Relaxed crystal structures

La2Pd3Pb5 (Cmc21), relaxed in r2SCAN:
{"group": "Cmc2_1", "cell": {"a": 4.711, "b": 27.752, "c": 7.66}, "sites": [["La", "4a", 0, 0.0253, 0], ["La", "4a", 0, 0.329, 0.0272], ["Pd", "4a", 0, 0.1048, 0.7475], ["Pd", "4a", 0, 0.2766, 0.54], ["Pd", "4a", 0, 0.4514, 0.7821], ["Pb", "4a", 0, 0.0956, 0.3737], ["Pb", "4a", 0, 0.2042, 0.8239], ["Pb", "4a", 0, 0.2109, 0.2444], ["Pb", "4a", 0, 0.3782, 0.5054], ["Pb", "4a", 0, 0.4511, 0.1655]]}

La2Pd17 (R-3m), relaxed in r2SCAN:
{"group": "R-3m", "cell": {"a": 9.145, "c": 13.46}, "sites": [["La", "6c", 0, 0, 0.3332], ["Pd", "6c", 0, 0, 0.1008], ["Pd", "9d", 0.5, 0, 0.5], ["Pd", "18f", 0.3008, 0, 0], ["Pd", "18h", 0.4978, 0.5022, 0.1541]]}

Pd8Pb (I4/mmm), relaxed in r2SCAN:
{"group": "I4/mmm", "cell": {"a": 8.429, "c": 3.982}, "sites": [["Pb", "2a", 0, 0, 0], ["Pd", "8h", 0.3305, 0.3305, 0], ["Pd", "8i", 0.3369, 0, 0]]}

Pd9Pb (Cmmm), relaxed in r2SCAN:
{"group": "Cmmm", "cell": {"a": 4.007, "b": 19.537, "c": 4.008}, "sites": [["Pb", "2a", 0, 0, 0], ["Pd", "2c", 0.5, 0, 0.5], ["Pd", "4i", 0, 0.3961, 0], ["Pd", "4j", 0, 0.1038, 0.5], ["Pd", "4i", 0, 0.202, 0], ["Pd", "4j", 0, 0.2985, 0.5]]}

Pd9Pb (P4/mmm), relaxed in r2SCAN:
{"group": "P4/mmm", "cell": {"a": 4.002, "c": 19.612}, "sites": [["Pb", "2g", 0, 0, 0.1062], ["Pd", "2f", 0, 0.5, 0], ["Pd", "2h", 0.5, 0.5, 0.1049], ["Pd", "4i", 0, 0.5, 0.2095], ["Pd", "2g", 0, 0, 0.3077], ["Pd", "2h", 0.5, 0.5, 0.3072], ["Pd", "4i", 0, 0.5, 0.4039], ["Pd", "1b", 0, 0, 0.5], ["Pd", "1d", 0.5, 0.5, 0.5]]}
